Relaxed structures: R-3m KLaO2(0001) on I4/mmm Ca4P2O(110)

8 cells of KLaO2(0001) on 2 of Ca4P2O(110), with [1-100] along [1-10]; the film is strained by +1.3% and −1.2% in the plane and +0.0% along its normal. The learned potential PET-MAD placed the film on the substrate, for up to three pairs of terminations. DFT then relaxed up to 6 Å on each side of the interface, with the rest of the substrate held and the rest of the film rigid, and the same atoms of each slab alone.

The interface (48 Ca, 24 K, 24 La, 60 O and 24 P atoms), relaxed in r2SCAN+rVV10:
180
Lattice="6.3398 0 0 0 15.0082 0 0 0 50.4" pbc="T T F"
Ca 1.173 -0.001 6.56
Ca 4.343 7.503 6.56
O 6.203 7.495 7.759
O 3.033 14.999 7.759
P 0.123 2.134 8.014
P 3.293 5.366 8.02
P 3.293 9.638 8.014
P 0.124 12.87 8.02
Ca 3.238 2.547 8.073
Ca 0.074 4.956 8.074
Ca 0.068 10.051 8.073
Ca 3.244 12.461 8.074
Ca 4.891 -0.001 9.185
Ca 1.722 7.503 9.185
Ca 4.874 7.5 9.576
Ca 1.704 15.005 9.576
O 6.329 0.001 11.002
P 3.214 2.049 11.043
Ca 6.321 2.568 11.044
Ca 3.15 4.932 11.047
P 0.045 5.453 11.046
O 3.159 7.505 11.002
P 0.044 9.553 11.043
Ca 3.151 10.072 11.044
Ca 6.32 12.436 11.047
P 3.215 12.957 11.046
Ca 1.585 0 12.585
Ca 4.755 0 12.585
Ca 1.585 7.504 12.585
Ca 4.755 7.504 12.585
O 3.17 0 14.169
P 0 2.041 14.169
Ca 3.17 2.6 14.169
Ca 0 4.904 14.169
P 3.17 5.463 14.169
O 0 7.504 14.169
P 3.17 9.545 14.169
Ca 0 10.104 14.169
Ca 3.17 12.408 14.169
P 0 12.967 14.169
Ca 1.585 0 15.754
Ca 4.755 0 15.754
Ca 1.585 7.504 15.754
Ca 4.755 7.504 15.754
O 0 0 17.339
P 3.17 2.041 17.339
Ca 0 2.6 17.339
Ca 3.17 4.904 17.339
P 0 5.463 17.339
O 3.17 7.504 17.339
P 0 9.545 17.339
Ca 3.17 10.104 17.339
Ca 0 12.408 17.339
P 3.17 12.967 17.339
Ca 1.585 0 18.924
Ca 4.755 0 18.924
Ca 1.585 7.504 18.924
Ca 4.755 7.504 18.924
Ca 3.18 2.532 20.444
P 3.178 5.465 20.402
P 3.168 9.53 20.428
Ca 6.311 10.045 20.408
Ca 3.182 12.466 20.415
P 0.018 12.964 20.381
O 3.174 0.045 20.516
P 0.042 2.028 20.473
Ca 6.312 4.912 20.457
O 6.313 7.529 20.512
Ca 1.574 7.496 22.07
Ca 4.75 0.068 22.198
Ca 1.68 0.012 22.268
Ca 4.819 7.494 22.282
Ca 6.274 12.415 23.115
Ca 3.034 4.909 23.166
Ca 2.962 10.099 23.213
P 3.263 12.834 23.338
Ca 0.176 2.511 23.419
P 0.098 5.383 23.466
P 0.066 9.624 23.529
P 3.284 2.147 23.561
O 6.308 0.067 23.807
O 3.059 7.398 23.78
Ca 1.45 7.32 25.363
K 4.725 7.995 25.748
K 1.584 14.076 25.665
Ca 4.704 0.472 25.772
K 4.659 4.231 25.839
K 4.68 11.619 25.897
O 5.633 2.118 27.22
O 5.699 13.784 27.294
O 2.528 7.915 27.351
O 2.873 0.432 27.467
O 5.839 6.251 27.453
O 2.72 4.313 27.61
O 5.716 9.843 27.631
O 2.683 11.811 27.649
La 0.566 4.302 28.499
La 0.528 0.534 28.619
La 0.528 11.747 28.608
La 3.696 2.378 28.669
La 3.682 6.135 28.715
La 3.647 9.897 28.731
La 0.483 8.03 28.756
La 3.707 13.645 28.79
O 1.526 2.396 29.759
O 4.828 4.263 29.796
O 1.506 13.667 29.828
O 4.822 0.541 29.911
O 1.538 6.079 29.851
O 4.687 8.011 29.928
O 1.529 9.935 29.897
O 4.777 11.734 29.894
K 2.63 0.512 31.768
K 5.8 2.388 31.768
K 2.63 4.264 31.768
K 5.8 6.14 31.768
K 2.63 8.016 31.768
K 5.8 9.892 31.768
K 2.63 11.768 31.768
K 5.8 13.644 31.768
O 0.52 0.512 33.653
O 3.69 2.388 33.653
O 0.52 4.264 33.653
O 3.69 6.14 33.653
O 0.52 8.016 33.653
O 3.69 9.892 33.653
O 0.52 11.768 33.653
O 3.69 13.644 33.653
La 4.744 0.512 34.851
La 1.574 2.388 34.851
La 4.744 4.264 34.851
La 1.574 6.14 34.851
La 4.744 8.016 34.851
La 1.574 9.892 34.851
La 4.744 11.768 34.851
La 1.574 13.644 34.851
O 2.627 0.511 36.049
O 5.797 2.388 36.049
O 2.627 4.264 36.049
O 5.797 6.14 36.049
O 2.627 8.016 36.049
O 5.797 9.892 36.049
O 2.627 11.768 36.049
O 5.797 13.644 36.049
K 0.517 0.512 37.935
K 3.687 2.388 37.935
K 0.517 4.264 37.935
K 3.687 6.14 37.935
K 0.517 8.016 37.935
K 3.687 9.892 37.935
K 0.517 11.768 37.935
K 3.687 13.644 37.935
O 4.693 0.509 39.76
O 1.643 2.384 39.842
O 4.693 4.261 39.76
O 1.643 6.136 39.842
O 4.693 8.013 39.76
O 1.643 9.888 39.842
O 4.693 11.765 39.76
O 1.643 13.64 39.842
La 5.808 2.385 40.899
La 5.808 6.137 40.899
La 5.808 9.889 40.899
La 5.808 13.641 40.899
La 2.618 0.509 41.131
La 2.618 4.261 41.131
La 2.618 8.013 41.131
La 2.618 11.765 41.131
O 0.437 0.508 42.078
O 0.437 4.26 42.078
O 0.437 8.012 42.078
O 0.437 11.764 42.078
O 3.798 2.386 42.276
O 3.798 6.138 42.276
O 3.798 9.89 42.276
O 3.798 13.642 42.276
K 4.905 0.511 43.839
K 4.905 4.263 43.839
K 4.905 8.015 43.839
K 4.905 11.767 43.839

The strained slab of R-3m KLaO2(0001) alone (24 K, 24 La and 48 O atoms), relaxed in r2SCAN+rVV10:
96
Lattice="6.3398 0 0 0 15.0082 0 0 0 32" pbc="T T F"
K 4.559 0.51 7.047
K 4.559 4.262 7.047
K 4.559 8.014 7.047
K 4.559 11.766 7.047
O 5.65 2.386 8.534
O 5.65 6.138 8.534
O 5.65 9.89 8.534
O 5.65 13.643 8.534
O 2.719 0.51 8.773
O 2.719 4.262 8.773
O 2.719 8.014 8.773
O 2.719 11.766 8.773
La 0.524 0.511 9.705
La 0.524 4.263 9.705
La 0.524 8.015 9.705
La 0.524 11.767 9.705
La 3.673 2.387 9.969
La 3.673 6.139 9.969
La 3.673 9.891 9.969
La 3.673 13.643 9.969
O 1.479 2.386 10.982
O 1.479 6.138 10.982
O 1.479 9.89 10.982
O 1.479 13.642 10.982
O 4.801 0.51 11.085
O 4.801 4.262 11.085
O 4.801 8.014 11.085
O 4.801 11.766 11.085
K 2.625 0.51 12.918
K 5.795 2.386 12.918
K 2.625 4.262 12.918
K 5.795 6.138 12.918
K 2.625 8.014 12.918
K 5.795 9.89 12.918
K 2.625 11.766 12.918
K 5.795 13.642 12.918
O 0.515 0.51 14.803
O 3.685 2.386 14.803
O 0.515 4.262 14.803
O 3.685 6.138 14.803
O 0.515 8.014 14.803
O 3.685 9.89 14.803
O 0.515 11.766 14.803
O 3.685 13.642 14.803
La 4.739 0.509 16.002
La 1.569 2.385 16.002
La 4.739 4.262 16.002
La 1.569 6.138 16.002
La 4.739 8.014 16.002
La 1.569 9.89 16.002
La 4.739 11.766 16.002
La 1.569 13.642 16.002
O 2.623 0.509 17.199
O 5.792 2.385 17.199
O 2.623 4.261 17.199
O 5.792 6.137 17.199
O 2.623 8.013 17.199
O 5.792 9.889 17.199
O 2.623 11.765 17.199
O 5.792 13.641 17.199
K 0.512 0.51 19.085
K 3.682 2.386 19.085
K 0.512 4.262 19.085
K 3.682 6.138 19.085
K 0.512 8.014 19.085
K 3.682 9.89 19.085
K 0.512 11.766 19.085
K 3.682 13.642 19.085
O 4.688 0.507 20.911
O 4.688 4.259 20.911
O 4.688 8.011 20.911
O 4.688 11.763 20.911
O 1.639 2.381 20.992
O 1.639 6.134 20.992
O 1.639 9.886 20.992
O 1.639 13.638 20.992
La 5.803 2.383 22.049
La 5.803 6.135 22.049
La 5.803 9.887 22.049
La 5.803 13.639 22.049
La 2.613 0.507 22.282
La 2.613 4.259 22.282
La 2.613 8.011 22.282
La 2.613 11.763 22.282
O 0.433 0.505 23.228
O 0.433 4.257 23.228
O 0.433 8.009 23.228
O 0.433 11.761 23.228
O 3.793 2.383 23.426
O 3.793 6.135 23.426
O 3.793 9.887 23.426
O 3.793 13.639 23.426
K 4.901 0.509 24.989
K 4.901 4.261 24.989
K 4.901 8.013 24.989
K 4.901 11.765 24.989
